Relaxed structures from a DFT study of a regular Si-N bond near the interface of nitrided SiO2 on Si(001)

They can include metastable forms and reference structures, such as a clean host or a free molecule. Learned potentials proposed many of the starting structures, and made any amorphous part.

A reaction's end (H7N9O80Si169), relaxed in r2SCAN:
265
Lattice="12.1738 0 0 0 12.1738 0 0.1774 0.0424 29.7856" pbc="T T T"
O 0.744 5.77 0.132
O 4.859 9.846 0.169
O 7.213 2.594 0.307
Si 10.693 11.722 0.338
Si 1.61 0.29 0.371
Si 8.762 3.049 0.56
O 1.286 3.411 0.643
Si 4.032 5.383 0.552
Si 10.764 7.877 0.594
Si 6.357 10.363 0.613
Si 5.78 1.915 0.669
Si 8.483 7 0.731
Si 3.413 9.279 0.724
Si 0.072 6.339 1.559
Si 9.79 1.259 1.736
Si 1.41 2.21 1.749
Si 10.943 9.873 1.807
Si 4.852 3.664 1.903
Si 8.609 4.966 1.884
Si 3.755 7.29 1.873
Si 7.346 8.646 1.91
Si 6.103 0.036 2.002
Si 2.417 10.937 1.968
Si 11.642 1.841 3.101
Si 10.557 5.439 3.089
Si 1.837 6.755 3.122
Si 8.026 0.615 3.218
Si 6.737 4.322 3.196
Si 5.554 7.917 3.243
Si 9.167 9.284 3.246
Si 0.593 10.301 3.245
Si 3.078 2.97 3.251
Si 4.24 11.642 3.299
Si 9.856 7.326 4.445
Si 0.034 0.026 4.529
Si 7.378 2.474 4.532
Si 11.053 3.649 4.521
Si 2.428 4.883 4.484
Si 6.146 6.104 4.598
Si 1.251 8.505 4.585
Si 4.897 9.759 4.568
Si 3.7 1.246 4.687
Si 8.58 11.027 4.659
Si 5.574 1.859 5.947
Si 9.206 3.079 5.889
Si 0.661 4.278 5.911
Si 4.269 5.486 5.879
Si 8.025 6.719 5.865
Si 11.602 7.915 5.918
Si 3.086 9.133 5.925
Si 6.724 10.377 5.936
Si 1.836 0.621 5.951
Si 10.43 11.612 5.96
Si 7.374 8.53 7.25
Si 6.142 0.021 7.302
Si 9.804 1.267 7.284
Si 1.262 2.47 7.29
Si 4.917 3.689 7.273
Si 8.6 4.907 7.261
Si 0.046 6.099 7.278
Si 3.691 7.3 7.273
Si 11.021 9.75 7.283
Si 2.472 10.957 7.282
Si 7.983 0.626 8.633
Si 3.095 3.069 8.643
Si 6.751 4.312 8.619
Si 10.407 5.513 8.646
Si 1.871 6.704 8.647
Si 5.536 7.911 8.612
Si 9.183 9.145 8.628
Si 4.302 11.578 8.634
Si 11.619 1.869 8.652
Si 0.672 10.336 8.653
Si 3.692 1.231 9.982
Si 7.37 2.467 9.957
Si 11.03 3.702 10.002
Si 2.509 4.899 10.023
Si 6.149 6.122 10.016
Si 9.787 7.333 10.015
Si 1.263 8.512 10.032
Si 4.899 9.732 9.978
Si 8.577 10.963 9.986
Si 0.064 12.186 9.97
Si 5.533 1.856 11.295
Si 9.193 3.091 11.318
Si 6.729 10.341 11.317
Si 10.423 11.564 11.317
Si 1.879 0.601 11.35
Si 0.684 4.283 11.375
Si 4.328 5.542 11.405
Si 7.969 6.721 11.39
Si 11.602 7.931 11.398
Si 3.089 9.12 11.39
Si 9.843 1.249 12.605
Si 6.086 12.178 12.621
Si 1.316 2.435 12.699
Si 4.997 3.681 12.681
Si 8.596 4.877 12.734
Si 12.216 6.091 12.745
Si 7.334 8.553 12.734
Si 10.996 9.779 12.748
Si 2.425 10.937 12.738
Si 3.713 7.356 12.835
Si 7.963 0.655 13.84
Si 11.655 1.799 14.018
Si 3.191 3.054 14.004
Si 4.274 11.552 14.024
Si 6.784 4.268 14.115
Si 10.422 5.418 14.115
Si 1.822 6.728 14.146
Si 9.154 9.182 14.075
Si 5.572 7.981 14.206
Si 0.614 10.347 14.183
Si 7.405 2.357 15.34
Si 8.515 11.119 15.292
Si 3.759 1.223 15.358
Si 2.543 4.84 15.364
Si 9.781 7.309 15.365
Si 12.189 0.039 15.515
Si 11.045 3.545 15.472
Si 6.19 6.061 15.522
Si 1.175 8.521 15.597
Si 4.955 9.89 15.556
Si 5.749 1.296 16.608
Si 9.369 2.331 16.632
Si 1.879 0.895 16.719
Si 0.91 3.826 16.681
Si 4.183 5.827 16.729
Si 6.611 11.244 16.691
Si 10.109 12.138 16.68
Si 7.949 7.027 16.758
Si 3.178 8.893 16.807
Si 11.347 8.131 16.874
H 10.814 9.519 16.903
O 3.705 7.36 17.034
O 7.24 8.532 17.033
O 10.295 5.226 17.2
O 1.427 2.382 17.282
H 11.176 5.231 17.602
H 9.785 4.583 17.728
H 5.579 1.865 17.972
O 0.702 4.843 17.971
O 2.353 12.139 17.989
O 9.027 3.146 18.1
O 4.227 5.172 18.23
N 9.946 11.357 18.256
O 0.404 10.512 18.39
N 7.162 10.844 18.367
Si 7.016 9.144 18.534
N 2.985 9.482 18.454
Si 1.95 10.804 18.819
O 5.544 8.748 19.029
Si 8.393 6.766 19.072
Si 8.461 11.679 19.117
Si 11.193 10.618 19.224
O 8.178 1.103 19.348
Si 11.172 7.52 19.253
Si 8.377 2.702 19.532
Si 0.833 5.242 19.546
O 8.104 8.354 19.46
O 7.126 5.899 19.571
Si 4.052 8.748 19.618
Si 3.805 5.601 19.742
O 0.422 6.814 19.673
N 9.918 6.289 19.774
O 6.91 3.332 19.865
O 3.701 7.202 19.963
O 2.33 4.992 20.082
N 10.974 9.061 20.073
O 11.85 4.404 20.311
O 1.961 11.057 20.415
O 11.327 11.747 20.402
Si 6.541 4.763 20.55
O 8.759 11.151 20.628
O 4.94 4.934 20.691
N 9.384 3.334 20.813
Si 10.338 4.859 20.757
O 4.034 9.636 20.98
Si 10.077 11.696 21.438
Si 2.909 10.6 21.643
Si 10.735 9.043 21.808
O 7.338 5.004 21.945
O 9.797 0.919 22.101
Si 9.293 2.424 22.326
O 10.468 5.365 22.307
O 9.425 8.216 22.259
O 3.473 11.965 22.297
O 10.493 10.526 22.447
O 12.036 8.483 22.598
O 2.155 9.737 22.768
O 7.827 2.264 23.043
O 5.842 0.517 23.093
O 10.368 3.018 23.361
Si 7.049 5.655 23.397
O 5.453 5.526 23.484
O 7.425 7.224 23.543
Si 4.301 0.334 23.561
O 0.42 4.438 23.617
Si 10.985 4.49 23.575
Si 0.947 9.117 23.623
Si 8.733 8.176 23.733
Si 6.981 1.242 23.997
O 2.897 5.239 24.003
O 3.849 1.788 24.156
O 8.381 9.66 24.311
O 7.807 4.792 24.54
O 7.926 0.092 24.575
Si 4.367 5.436 24.646
O 1.441 7.917 24.586
O 0.365 10.273 24.579
Si 1.573 4.644 24.72
H 9.647 7.53 24.67
O 4.14 11.41 24.742
O 10.386 5.025 24.971
O 10.287 11.454 25.096
O 6.178 1.966 25.247
Si 8.73 11.005 25.16
Si 4.62 2.467 25.445
O 4.654 4.09 25.504
O 4.503 6.799 25.505
O 1.874 3.297 25.552
Si 8.968 4.636 25.666
Si 11.659 10.92 25.752
O 1.099 5.662 25.859
O 5.348 9.399 25.884
Si 0.898 7.235 25.952
Si 4.347 10.661 26.142
O 11.499 7.457 26.208
O 9.028 3.132 26.26
Si 5.253 7.873 26.461
O 0.355 12.058 26.495
O 2.967 10.012 26.714
O 8.356 10.765 26.712
O 6.733 7.367 26.788
N 3.763 2.047 26.901
O 8.692 5.642 26.877
O 11.253 9.887 26.92
Si 2.281 2.936 27.081
O 1.69 7.787 27.233
O 9.21 8.192 27.244
O 4.848 11.751 27.25
Si 10.808 8.402 27.317
O 10.787 1.485 27.475
Si 8.134 7.015 27.49
Si 9.383 2.26 27.59
O 1.142 2.029 27.741
Si 2.858 8.748 27.735
Si 12.236 0.848 27.767
H 7.255 1.343 27.795
O 4.29 7.969 27.764
N 8.221 1.045 27.862
Si 4.203 0.848 28.05
O 2.333 4.251 28.051
Si 8.434 11.546 28.129
O 9.534 3.31 28.835
O 11.339 8.072 28.793
O 9.856 11.327 28.902
O 2.94 0.414 28.97
O 5.341 1.481 29.01
O 7.288 10.844 29.028
O 7.914 6.817 29.064
H 5.114 5.623 29.174
O 2.551 9.194 29.243
N 0.206 0.109 29.347
Si 2.089 4.702 29.608

A reaction's end (H7N9O80Si169), relaxed in r2SCAN:
265
Lattice="12.1738 0 0 0 12.1738 0 0.1774 0.0424 29.7856" pbc="T T T"
O 0.737 5.771 0.119
O 4.837 9.834 0.178
O 7.205 2.583 0.284
Si 10.685 11.684 0.331
Si 1.588 0.275 0.357
Si 8.761 3.016 0.537
Si 4.015 5.372 0.54
Si 10.743 7.865 0.569
Si 6.346 10.324 0.61
Si 5.775 1.904 0.653
O 1.249 3.414 0.657
Si 8.464 6.995 0.72
Si 3.391 9.272 0.733
Si 0.062 6.344 1.543
Si 9.785 1.238 1.725
Si 1.395 2.198 1.743
Si 10.944 9.854 1.803
Si 4.85 3.658 1.889
Si 8.61 4.951 1.851
Si 3.746 7.281 1.871
Si 7.34 8.632 1.922
Si 6.109 0.024 1.979
Si 2.408 10.942 1.97
Si 11.633 1.836 3.095
Si 10.55 5.443 3.071
Si 1.827 6.76 3.116
Si 8.022 0.615 3.209
Si 3.073 2.971 3.238
Si 6.739 4.327 3.176
Si 5.544 7.918 3.246
Si 9.166 9.285 3.244
Si 0.589 10.304 3.248
Si 4.243 11.649 3.287
Si 9.862 7.332 4.438
Si 0.033 0.032 4.53
Si 7.382 2.485 4.518
Si 11.056 3.657 4.507
Si 2.43 4.891 4.474
Si 6.156 6.11 4.589
Si 1.258 8.514 4.585
Si 4.9 9.774 4.565
Si 3.707 1.257 4.678
Si 8.586 11.036 4.655
Si 1.84 0.641 5.944
Si 5.579 1.884 5.938
Si 9.21 3.098 5.877
Si 0.661 4.296 5.901
Si 4.276 5.51 5.866
Si 8.032 6.738 5.86
Si 11.605 7.934 5.915
Si 3.091 9.157 5.926
Si 6.73 10.401 5.934
Si 10.429 11.632 5.963
Si 7.39 8.558 7.245
Si 6.156 0.055 7.299
Si 9.81 1.296 7.282
Si 1.269 2.495 7.283
Si 4.933 3.724 7.261
Si 8.618 4.93 7.252
Si 0.058 6.122 7.274
Si 3.71 7.327 7.269
Si 11.03 9.774 7.284
Si 2.482 10.986 7.282
Si 7.992 0.671 8.642
Si 3.107 3.122 8.622
Si 6.772 4.343 8.61
Si 10.419 5.548 8.646
Si 1.885 6.743 8.64
Si 5.559 7.947 8.608
Si 9.193 9.182 8.634
Si 4.314 11.621 8.628
Si 11.623 1.906 8.65
Si 0.679 10.375 8.654
Si 0.075 0.057 9.973
Si 3.718 1.299 9.956
Si 7.39 2.519 9.976
Si 11.042 3.743 10.007
Si 2.526 4.945 10.019
Si 6.188 6.156 10.004
Si 9.804 7.372 10.02
Si 1.281 8.554 10.027
Si 4.929 9.778 9.967
Si 8.593 11.01 9.992
Si 1.905 0.698 11.313
Si 5.544 1.909 11.301
Si 9.213 3.159 11.347
Si 6.747 10.396 11.328
Si 10.433 11.623 11.332
Si 0.694 4.342 11.374
Si 4.368 5.579 11.377
Si 7.993 6.762 11.405
Si 11.618 7.985 11.399
Si 3.119 9.174 11.367
Si 6.114 0.069 12.635
Si 9.858 1.314 12.63
Si 1.335 2.507 12.705
Si 5.011 3.734 12.69
Si 7.353 8.602 12.738
Si 2.495 11.048 12.659
Si 8.617 4.942 12.791
Si 12.227 6.149 12.752
Si 3.771 7.396 12.787
Si 11.019 9.836 12.754
Si 7.978 0.735 13.872
Si 11.675 1.887 14.038
Si 3.203 3.123 14.023
Si 4.304 11.61 14.031
Si 6.788 4.307 14.143
Si 1.892 6.763 14.07
Si 9.162 9.238 14.091
Si 0.698 10.511 14.069
Si 10.445 5.532 14.187
Si 5.594 8.015 14.208
Si 8.545 11.189 15.299
Si 3.8 1.288 15.364
Si 7.437 2.425 15.405
Si 2.521 4.904 15.387
Si 1.395 8.684 15.35
Si 12.235 0.127 15.517
Si 11.053 3.624 15.505
Si 6.183 6.098 15.538
Si 9.834 7.431 15.461
Si 5.012 9.937 15.558
H 11.102 9.962 16.436
Si 11.607 8.569 16.548
Si 5.781 1.32 16.641
Si 10.134 0.068 16.665
Si 1.929 0.977 16.731
Si 9.403 2.442 16.723
Si 0.882 3.902 16.741
Si 6.656 11.258 16.713
Si 4.159 5.855 16.766
Si 7.946 6.985 16.827
Si 3.244 8.95 16.791
O 3.699 7.399 17.047
O 7.269 8.508 17.072
O 1.44 2.454 17.297
H 11.265 5.981 17.743
O 2.456 0.036 17.983
H 5.573 1.873 18.005
O 0.598 4.866 18.038
O 9.141 3.118 18.229
O 4.085 5.157 18.246
O 10.727 6.63 18.227
N 9.957 11.433 18.229
O 0.433 10.731 18.345
N 2.942 9.493 18.44
N 7.188 10.805 18.38
Si 6.993 9.111 18.566
Si 11.69 7.901 18.789
Si 1.992 10.884 18.8
O 5.478 8.779 18.972
Si 8.468 11.67 19.118
H 9.967 5.865 19.242
Si 8.033 6.607 19.192
Si 11.224 10.755 19.185
O 8.099 1.064 19.367
O 7.983 8.239 19.535
Si 8.389 2.65 19.601
Si 0.728 5.35 19.596
O 6.585 6.013 19.62
O 0.631 6.993 19.58
Si 4.008 8.712 19.607
O 6.941 3.375 19.814
Si 3.695 5.544 19.784
N 11.09 9.108 19.9
N 9.233 5.684 19.956
O 3.692 7.161 19.984
O 2.202 4.992 20.146
O 11.67 4.654 20.386
O 1.966 11.082 20.404
O 11.31 11.83 20.415
Si 6.356 4.704 20.547
O 8.8 11.089 20.606
O 4.741 4.715 20.727
Si 10.111 4.645 20.949
N 9.385 3.042 20.978
O 4.003 9.61 20.964
Si 10.096 11.6 21.47
Si 10.843 8.93 21.644
Si 2.902 10.594 21.632
O 7.217 4.899 21.913
O 9.52 8.12 22.099
O 3.467 11.955 22.286
O 9.748 0.673 22.355
O 10.606 10.376 22.353
Si 9.312 2.207 22.494
O 10.264 5.179 22.485
O 12.136 8.368 22.454
O 2.151 9.742 22.764
O 5.818 0.482 23.115
O 7.849 2.156 23.213
Si 7.048 5.601 23.361
O 7.544 7.138 23.442
O 10.427 2.826 23.487
O 5.45 5.604 23.509
Si 4.272 0.315 23.565
Si 8.861 8.079 23.599
Si 0.944 9.051 23.562
Si 10.929 4.345 23.707
O 0.364 4.432 23.671
O 2.892 5.176 23.969
Si 6.943 1.131 24.088
O 3.826 1.773 24.152
O 8.483 9.54 24.242
O 7.776 4.722 24.515
H 9.81 7.439 24.503
O 0.296 10.175 24.517
Si 4.348 5.414 24.641
O 1.438 7.87 24.55
O 7.807 12.087 24.649
Si 1.571 4.614 24.719
O 4.093 11.393 24.745
O 10.341 4.864 25.114
Si 8.729 10.875 25.149
O 10.257 11.413 25.059
O 6.129 1.865 25.32
Si 4.591 2.434 25.452
O 1.856 3.26 25.544
O 4.669 4.057 25.473
O 4.414 6.76 25.541
Si 8.865 4.521 25.704
Si 11.624 10.846 25.704
O 1.183 5.643 25.881
Si 0.916 7.208 25.934
O 5.297 9.366 25.873
Si 4.318 10.646 26.143
O 11.509 7.367 26.178
O 8.887 3.005 26.27
Si 5.195 7.845 26.465
O 0.331 11.965 26.469
O 2.937 10.022 26.735
O 8.394 10.617 26.711
O 6.674 7.329 26.776
N 3.731 2.023 26.903
O 8.532 5.508 26.919
O 11.197 9.802 26.854
Si 2.242 2.894 27.075
O 9.194 8.046 27.135
O 1.653 7.812 27.223
O 4.839 11.732 27.247
Si 10.778 8.312 27.261
O 10.748 1.391 27.424
Si 8.07 6.943 27.47
Si 9.335 2.149 27.58
Si 12.205 0.775 27.728
O 1.095 1.972 27.7
Si 2.824 8.755 27.748
H 7.225 1.201 27.769
O 4.251 7.969 27.78
N 8.193 0.921 27.869
Si 4.187 0.828 28.045
O 2.293 4.198 28.057
Si 8.436 11.427 28.116
O 9.535 3.215 28.807
O 11.28 8.035 28.759
O 9.853 11.245 28.908
O 2.922 0.394 28.962
O 5.323 1.466 29.004
O 7.284 10.726 29.007
O 7.88 6.843 29.057
H 5.09 5.619 29.158
N 0.189 0.071 29.327
O 2.517 9.189 29.26
Si 2.067 4.685 29.604

A reaction's end (H7N9O80Si169), relaxed in r2SCAN:
265
Lattice="12.1738 0 0 0 12.1738 0 0.1774 0.0424 29.7856" pbc="T T T"
O 0.745 5.771 0.132
O 4.862 9.847 0.168
O 7.215 2.594 0.308
Si 10.696 11.721 0.336
Si 1.613 0.289 0.371
Si 8.765 3.049 0.56
O 1.286 3.412 0.645
Si 4.033 5.382 0.553
Si 10.767 7.879 0.593
Si 6.359 10.363 0.613
Si 5.783 1.914 0.67
Si 8.486 6.999 0.729
Si 3.415 9.279 0.722
Si 0.073 6.34 1.56
Si 9.791 1.259 1.736
Si 1.411 2.209 1.75
Si 10.944 9.874 1.808
Si 4.854 3.664 1.903
Si 8.61 4.966 1.884
Si 3.756 7.291 1.874
Si 7.348 8.644 1.908
Si 6.104 0.035 2.003
Si 2.419 10.936 1.967
Si 11.643 1.84 3.102
Si 10.558 5.439 3.089
Si 1.839 6.755 3.123
Si 8.027 0.615 3.218
Si 6.738 4.323 3.197
Si 5.555 7.917 3.243
Si 9.167 9.284 3.246
Si 0.595 10.301 3.246
Si 3.079 2.969 3.252
Si 4.24 11.641 3.3
Si 9.857 7.326 4.445
Si 0.035 0.025 4.529
Si 7.378 2.474 4.532
Si 11.054 3.648 4.522
Si 2.428 4.883 4.485
Si 6.146 6.104 4.599
Si 1.252 8.505 4.586
Si 4.897 9.759 4.569
Si 3.7 1.245 4.688
Si 8.58 11.026 4.66
Si 5.574 1.86 5.948
Si 9.206 3.078 5.889
Si 0.66 4.277 5.912
Si 4.269 5.487 5.88
Si 8.025 6.72 5.866
Si 11.602 7.915 5.918
Si 3.087 9.133 5.927
Si 6.724 10.377 5.937
Si 1.835 0.621 5.953
Si 10.43 11.611 5.96
Si 6.141 0.021 7.303
Si 9.804 1.266 7.284
Si 1.26 2.469 7.292
Si 4.915 3.689 7.275
Si 8.599 4.906 7.26
Si 0.045 6.099 7.278
Si 3.691 7.3 7.275
Si 7.374 8.53 7.251
Si 11.021 9.749 7.283
Si 2.471 10.957 7.284
Si 7.984 0.625 8.633
Si 3.093 3.07 8.645
Si 6.751 4.312 8.62
Si 10.405 5.512 8.646
Si 1.87 6.704 8.648
Si 5.537 7.912 8.614
Si 9.183 9.145 8.629
Si 4.301 11.58 8.635
Si 11.617 1.869 8.655
Si 0.669 10.335 8.655
Si 3.688 1.231 9.984
Si 7.37 2.466 9.957
Si 11.027 3.703 10.004
Si 2.507 4.9 10.026
Si 6.149 6.121 10.019
Si 9.784 7.332 10.016
Si 1.259 8.511 10.033
Si 4.897 9.734 9.978
Si 8.576 10.962 9.988
Si 0.061 12.185 9.973
Si 5.534 1.856 11.293
Si 9.19 3.093 11.322
Si 6.727 10.342 11.317
Si 10.419 11.567 11.322
Si 1.874 0.601 11.352
Si 0.68 4.283 11.377
Si 4.327 5.543 11.406
Si 7.969 6.718 11.395
Si 11.598 7.926 11.399
Si 3.086 9.122 11.388
Si 9.844 1.256 12.612
Si 6.087 12.18 12.621
Si 1.311 2.435 12.701
Si 5 3.679 12.678
Si 8.595 4.877 12.746
Si 7.318 8.55 12.735
Si 10.992 9.775 12.747
Si 2.42 10.936 12.737
Si 12.214 6.09 12.751
Si 3.706 7.357 12.833
Si 7.96 0.668 13.844
Si 11.651 1.811 14.028
Si 3.194 3.051 13.995
Si 4.275 11.548 14.019
Si 6.779 4.271 14.123
Si 10.424 5.413 14.129
Si 1.823 6.725 14.147
Si 9.133 9.204 14.068
Si 5.557 7.981 14.212
Si 0.608 10.341 14.181
Si 3.76 1.22 15.346
Si 9.768 7.327 15.339
Si 8.509 11.135 15.298
Si 7.409 2.367 15.354
Si 2.543 4.832 15.352
Si 12.185 0.035 15.508
Si 11.075 3.559 15.504
Si 6.155 6.055 15.532
Si 1.167 8.515 15.596
Si 4.943 9.891 15.562
Si 5.741 1.306 16.608
Si 9.381 2.357 16.64
Si 1.882 0.875 16.703
Si 0.941 3.83 16.71
Si 7.913 7.03 16.741
Si 6.601 11.257 16.689
Si 10.111 12.152 16.681
Si 4.151 5.813 16.758
Si 3.166 8.887 16.815
Si 11.336 8.134 16.87
H 10.799 9.522 16.886
O 3.695 7.356 17.039
O 7.26 8.546 17.032
H 9.843 5.79 17.231
O 1.433 2.355 17.257
O 10.593 5.194 17.365
H 10.196 4.481 17.897
H 5.559 1.867 17.973
O 0.955 4.801 18.012
O 2.357 12.12 17.973
O 9.075 3.161 18.116
O 4.17 5.17 18.265
N 9.945 11.367 18.255
O 0.398 10.508 18.388
N 7.16 10.86 18.363
Si 7.013 9.164 18.53
N 2.975 9.473 18.46
Si 1.944 10.799 18.818
O 5.54 8.766 19.008
Si 8.37 6.779 19.104
Si 8.46 11.695 19.113
Si 11.157 7.508 19.238
Si 11.187 10.613 19.222
O 8.172 1.118 19.339
Si 8.389 2.715 19.53
Si 0.851 5.242 19.549
O 8.098 8.372 19.457
O 7.079 5.939 19.579
O 0.404 6.809 19.65
Si 4.056 8.757 19.622
O 6.924 3.361 19.841
Si 3.784 5.607 19.788
N 9.886 6.301 19.797
O 3.729 7.214 19.987
N 10.963 9.055 20.063
O 2.316 5.047 20.21
O 11.831 4.403 20.262
O 1.958 11.061 20.413
O 11.325 11.74 20.402
Si 6.533 4.774 20.55
O 8.752 11.166 20.625
O 4.935 4.924 20.71
N 9.385 3.336 20.822
Si 10.338 4.86 20.753
O 4.045 9.659 20.975
Si 10.076 11.696 21.437
Si 2.909 10.609 21.64
Si 10.732 9.039 21.798
O 7.346 5.011 21.936
O 9.807 0.92 22.103
Si 9.296 2.424 22.329
O 10.49 5.363 22.302
O 9.425 8.209 22.257
O 3.464 11.974 22.3
O 10.482 10.52 22.442
O 12.038 8.487 22.587
O 2.16 9.736 22.762
O 7.829 2.26 23.042
O 5.839 0.521 23.09
O 10.368 3.019 23.366
Si 7.058 5.652 23.394
O 5.463 5.519 23.486
O 7.431 7.221 23.548
Si 4.298 0.339 23.561
O 0.43 4.428 23.616
Si 10.996 4.487 23.574
Si 0.948 9.121 23.614
Si 8.74 8.173 23.734
Si 6.98 1.24 23.995
O 2.907 5.236 24.002
O 3.851 1.793 24.16
O 8.386 9.656 24.313
O 7.82 4.786 24.531
O 7.922 0.086 24.571
Si 4.376 5.434 24.646
O 1.435 7.921 24.582
O 0.366 10.28 24.567
Si 1.583 4.642 24.718
H 9.657 7.53 24.668
O 4.143 11.412 24.741
O 10.397 5.028 24.968
O 10.287 11.457 25.094
O 6.181 1.964 25.247
Si 8.732 11.004 25.159
Si 4.625 2.469 25.448
O 4.662 4.091 25.51
O 4.51 6.8 25.5
O 1.881 3.297 25.555
Si 8.979 4.636 25.661
Si 11.662 10.922 25.745
O 1.107 5.663 25.854
Si 0.899 7.235 25.948
O 5.352 9.4 25.882
Si 4.35 10.663 26.14
O 11.501 7.449 26.213
O 9.038 3.134 26.259
Si 5.258 7.875 26.458
O 0.356 12.058 26.492
O 2.971 10.014 26.712
O 8.358 10.766 26.711
O 6.736 7.369 26.789
N 3.768 2.047 26.904
O 8.697 5.645 26.869
O 11.258 9.884 26.909
Si 2.286 2.935 27.083
O 1.693 7.789 27.228
O 9.214 8.193 27.245
O 4.852 11.751 27.249
Si 10.812 8.402 27.316
O 10.792 1.486 27.477
Si 8.139 7.015 27.487
Si 9.388 2.262 27.59
O 1.147 2.027 27.741
Si 2.861 8.748 27.731
Si 12.24 0.846 27.766
H 7.26 1.344 27.794
O 4.293 7.969 27.76
N 8.226 1.046 27.861
Si 4.207 0.847 28.051
O 2.335 4.25 28.053
Si 8.438 11.547 28.128
O 9.536 3.311 28.835
O 11.342 8.082 28.794
O 9.86 11.326 28.899
O 2.944 0.412 28.971
O 5.346 1.479 29.012
O 7.292 10.847 29.029
O 7.92 6.811 29.061
H 5.115 5.622 29.175
O 2.554 9.193 29.24
N 0.209 0.107 29.347
Si 2.09 4.702 29.609
